Relaxed surfaces of Sn3NiCo2 (Cmmm)

Miller indices refer to the conventional cell with roughly a = 5.3 Å, b = 9.1 Å, c = 4.2 Å. A slab's termination, or an adsorbate's site, needn't be the most stable one. Unless it was free, the lattice is the bulk crystal's, which may come from another functional.

A (001) slab (12 Co, 6 Ni and 18 Sn atoms), relaxed in r2SCAN with the first 12 atoms held:
36
Lattice="5.2644 0 0 0 9.072 0 0 0 24.9751" pbc="T T F"
Sn 2.632 1.526 11.418
Sn 0 3.01 11.418
Sn 0 6.061 11.418
Sn 2.632 7.546 11.418
Sn 0 0 13.557
Ni 2.632 0 13.557
Co 1.316 2.268 13.557
Co 3.948 2.268 13.557
Ni 0 4.536 13.557
Sn 2.632 4.536 13.557
Co 1.316 6.804 13.557
Co 3.948 6.804 13.557
Sn 2.632 1.509 7.07
Sn 0 3.027 7.07
Sn 0 6.045 7.07
Sn 2.632 7.563 7.07
Sn 0 0 9.196
Sn 2.632 4.536 9.196
Ni 2.632 0 9.298
Co 1.316 2.268 9.278
Co 3.948 2.268 9.278
Ni 0 4.536 9.298
Co 1.316 6.804 9.278
Co 3.948 6.804 9.278
Sn 2.632 1.52 15.688
Sn 0 3.016 15.688
Sn 0 6.056 15.688
Sn 2.632 7.552 15.688
Ni 2.632 0 17.739
Ni 0 4.536 17.739
Co 1.316 2.268 17.796
Co 3.948 2.268 17.796
Co 1.316 6.804 17.796
Co 3.948 6.804 17.796
Sn 0 0 18.203
Sn 2.632 4.536 18.203

A (001) slab (12 Co, 6 Ni and 18 Sn atoms, net moment 3.7 μB), relaxed in r2SCAN:
36
Lattice="5.2644 0 0 0 9.072 0 0 0 27.1141" pbc="T T F"
Sn 0 5.876 7.142
Sn 2.632 7.732 7.142
Sn 2.632 4.566 8.978
Sn 0 9.042 8.978
Co 1.316 2.268 9.201
Co 3.948 2.268 9.201
Ni 2.632 0.087 9.337
Ni 0 4.449 9.337
Co 1.316 6.804 9.279
Co 3.948 6.804 9.279
Sn 0 6.065 11.39
Sn 2.632 7.543 11.39
Sn 2.632 1.522 11.459
Sn 0 3.014 11.459
Sn 0 0.014 13.557
Co 1.316 2.268 13.557
Co 3.948 2.268 13.557
Sn 2.632 4.522 13.557
Ni 0 4.569 13.557
Co 1.316 6.804 13.557
Co 3.948 6.804 13.557
Ni 2.632 9.039 13.557
Sn 2.632 1.522 15.655
Sn 0 3.014 15.655
Sn 0 6.065 15.724
Sn 2.632 7.543 15.724
Ni 2.632 0.087 17.777
Ni 0 4.449 17.777
Co 1.316 6.804 17.835
Co 3.948 6.804 17.835
Co 1.316 2.268 17.914
Co 3.948 2.268 17.914
Sn 2.632 4.566 18.137
Sn 0 9.042 18.137
Sn 0 5.876 19.972
Sn 2.632 7.732 19.972

A (010) slab (12 Co, 6 Ni and 18 Sn atoms, net moment 0.1 μB), relaxed in r2SCAN:
36
Lattice="5.2644 0 0 0 8.5561 0 0 0 27.8879" pbc="T T F"
Sn 0 4.278 7.118
Ni 2.632 4.278 7.263
Sn 2.632 2.031 8.314
Sn 2.632 6.525 8.314
Co 1.36 4.278 9.43
Co 3.904 4.278 9.43
Co 1.456 0 9.495
Co 3.809 0 9.495
Sn 0 2.09 10.004
Sn 0 6.466 10.004
Ni 0 4.278 11.632
Ni 0 0 11.691
Sn 2.632 0 11.747
Sn 2.632 4.278 11.679
Sn 0 2.142 13.155
Sn 0 6.414 13.155
Co 1.316 0 13.944
Co 3.948 0 13.944
Co 1.316 4.278 13.944
Co 3.948 4.278 13.944
Sn 2.632 2.142 14.733
Sn 2.632 6.414 14.733
Sn 0 0 16.141
Ni 2.632 0 16.197
Sn 0 4.278 16.209
Ni 2.632 4.278 16.256
Sn 2.632 2.09 17.884
Sn 2.632 6.466 17.884
Co 1.177 0 18.393
Co 4.088 0 18.393
Co 1.272 4.278 18.458
Co 3.992 4.278 18.458
Sn 0 2.031 19.574
Sn 0 6.525 19.574
Ni 0 4.278 20.625
Sn 2.632 4.278 20.77

A (221) slab (24 Co, 12 Ni and 36 Sn atoms), relaxed in r2SCAN:
72
Lattice="10.0459 0 0 -2.7587 10.1195 0 0 0 24.9869" pbc="T T F"
Sn 0.489 0.398 7.019
Sn -0.89 5.457 7.019
Sn 7.252 2.078 7.413
Sn 5.872 7.137 7.413
Sn 4.159 3.934 7.495
Co 6.68 4.638 7.505
Sn 2.78 8.993 7.495
Co 5.3 9.698 7.505
Ni 2.282 2.134 7.699
Co 1.539 4.52 7.691
Ni 0.903 7.194 7.699
Co 0.16 9.58 7.691
Sn 4.195 1.22 9.062
Sn 2.815 6.279 9.062
Co 1.63 0.351 9.473
Co 6.65 0.483 9.455
Ni 5.953 3.058 9.485
Co 0.25 5.41 9.473
Co 5.271 5.543 9.455
Ni 4.574 8.118 9.485
Sn 0.818 2.879 9.552
Sn -0.561 7.938 9.552
Sn 7.796 4.868 9.789
Sn 6.416 9.927 9.789
Sn 7.743 2.109 11.163
Sn 6.364 7.168 11.163
Sn 4.511 4.001 11.426
Sn 3.132 9.06 11.426
Co 5.224 1.467 11.454
Ni -0.491 3.957 11.531
Co 3.844 6.527 11.454
Ni -1.87 9.017 11.531
Co 0.194 1.406 11.565
Co -1.186 6.465 11.565
Sn 2.722 0.784 11.78
Sn 1.343 5.843 11.78
Sn 1.311 3.096 13.207
Sn -0.068 8.156 13.207
Co 3.84 2.475 13.422
Co 2.461 7.534 13.422
Co 8.856 2.413 13.533
Ni 3.145 4.983 13.456
Co 7.477 7.472 13.533
Ni 1.766 10.043 13.456
Sn 8.189 4.939 13.561
Sn 6.81 9.999 13.561
Sn 6.337 1.771 13.824
Sn 4.958 6.831 13.824
Sn 4.905 4.072 15.198
Sn 3.525 9.132 15.198
Sn 3.216 1.001 15.435
Sn 1.836 6.061 15.435
Ni 8.127 0.822 15.502
Co 7.429 3.397 15.532
Co 2.404 3.529 15.514
Ni 6.748 5.882 15.502
Co 6.05 8.457 15.532
Co 1.025 8.589 15.514
Sn -0.161 2.66 15.925
Sn -1.54 7.72 15.925
Ni 1.752 1.746 17.288
Co 1.115 4.42 17.296
Ni 0.373 6.806 17.288
Co -0.264 9.479 17.296
Co 6.021 4.302 17.482
Sn 8.541 5.006 17.492
Co 4.641 9.361 17.482
Sn 7.162 10.066 17.492
Sn 6.828 1.802 17.573
Sn 5.449 6.862 17.573
Sn 3.545 3.482 17.968
Sn 2.165 8.542 17.968

A (110) slab (12 Co, 6 Ni and 18 Sn atoms), relaxed in r2SCAN with the first 12 atoms held:
36
Lattice="6.768 0 0 -1.3596 6.63 0 0 0 26.4289" pbc="T T F"
Sn 1.322 1.682 11.693
Sn 4.026 4.997 11.693
Co 5.729 0.848 12.459
Ni 3.697 2.505 12.459
Co 1.665 4.163 12.459
Ni -0.367 5.82 12.459
Sn 3.367 0.014 13.225
Sn 6.071 3.329 13.225
Sn 6.737 0.025 14.736
Co 4.705 1.683 14.736
Sn 2.673 3.34 14.736
Co 0.641 4.998 14.736
Sn 3.334 0.041 7.103
Sn 6.038 3.356 7.103
Ni 5.674 0.893 8.009
Ni 1.61 4.208 8.009
Co 3.7 2.502 8.059
Co -0.363 5.817 8.059
Sn 1.3 1.7 8.565
Sn 4.005 5.015 8.565
Co 6.765 0.002 10.19
Sn 4.73 1.663 10.218
Co 2.701 3.317 10.19
Sn 0.666 4.978 10.218
Sn 3.361 0.019 16.259
Sn 6.065 3.334 16.259
Ni 5.751 0.83 16.97
Ni 1.687 4.145 16.97
Co 3.728 2.48 17.075
Co -0.336 5.795 17.075
Sn 1.29 1.708 17.914
Sn 3.995 5.023 17.914
Co 2.837 3.207 19.151
Co -1.227 6.522 19.151
Sn 4.857 1.559 19.362
Sn 0.793 4.874 19.362

A (110) slab (24 Co, 12 Ni and 36 Sn atoms), relaxed in r2SCAN:
72
Lattice="8.5561 0 0 0 10.4888 0 0 0 27.9399" pbc="T T F"
Sn 0 0.217 7.134
Sn 0 5.462 7.134
Co 0 2.864 7.396
Co 0 8.109 7.396
Sn 2.272 2.683 8.418
Sn 6.284 2.683 8.418
Sn 2.272 7.927 8.418
Sn 6.284 7.927 8.418
Co 0 4.011 9.441
Co 0 9.255 9.441
Ni 0 1.405 9.472
Ni 4.278 1.434 9.513
Co 4.278 3.989 9.531
Ni 0 6.65 9.472
Ni 4.278 6.678 9.513
Co 4.278 9.233 9.531
Sn 2.166 0.096 10.068
Sn 6.39 0.096 10.068
Sn 2.166 5.341 10.068
Sn 6.39 5.341 10.068
Co 0 5.241 11.645
Co 0 10.486 11.645
Co 4.278 0.003 11.716
Sn 0 2.636 11.688
Co 4.278 5.247 11.716
Sn 0 7.881 11.688
Sn 4.278 2.636 11.756
Sn 4.278 7.88 11.756
Sn 2.137 0.045 13.169
Sn 6.419 0.045 13.169
Sn 2.137 5.29 13.169
Sn 6.419 5.29 13.169
Ni 0 3.955 13.938
Ni 0 9.199 13.938
Co 0 1.337 13.951
Co 4.278 1.346 13.989
Ni 4.278 3.972 14.002
Co 0 6.581 13.951
Co 4.278 6.59 13.989
Ni 4.278 9.217 14.002
Sn 2.141 2.637 14.771
Sn 6.415 2.637 14.771
Sn 2.141 7.882 14.771
Sn 6.415 7.882 14.771
Sn 0 0.047 16.184
Co 0 2.68 16.224
Sn 0 5.291 16.184
Co 0 7.924 16.224
Sn 4.278 0.046 16.252
Co 4.278 2.686 16.295
Sn 4.278 5.291 16.252
Co 4.278 7.93 16.295
Sn 2.112 2.586 17.872
Sn 6.444 2.586 17.872
Sn 2.112 7.831 17.872
Sn 6.444 7.831 17.872
Ni 0 1.248 18.427
Co 0 3.938 18.409
Ni 0 6.493 18.427
Co 0 9.182 18.409
Ni 4.278 1.277 18.468
Co 4.278 3.916 18.499
Ni 4.278 6.522 18.468
Co 4.278 9.16 18.499
Sn 2.006 -0.001 19.522
Sn 6.55 -0.001 19.522
Sn 2.006 5.244 19.522
Sn 6.55 5.244 19.522
Co 4.278 5.063 20.544
Co 4.278 10.307 20.544
Sn 4.278 2.465 20.806
Sn 4.278 7.709 20.806
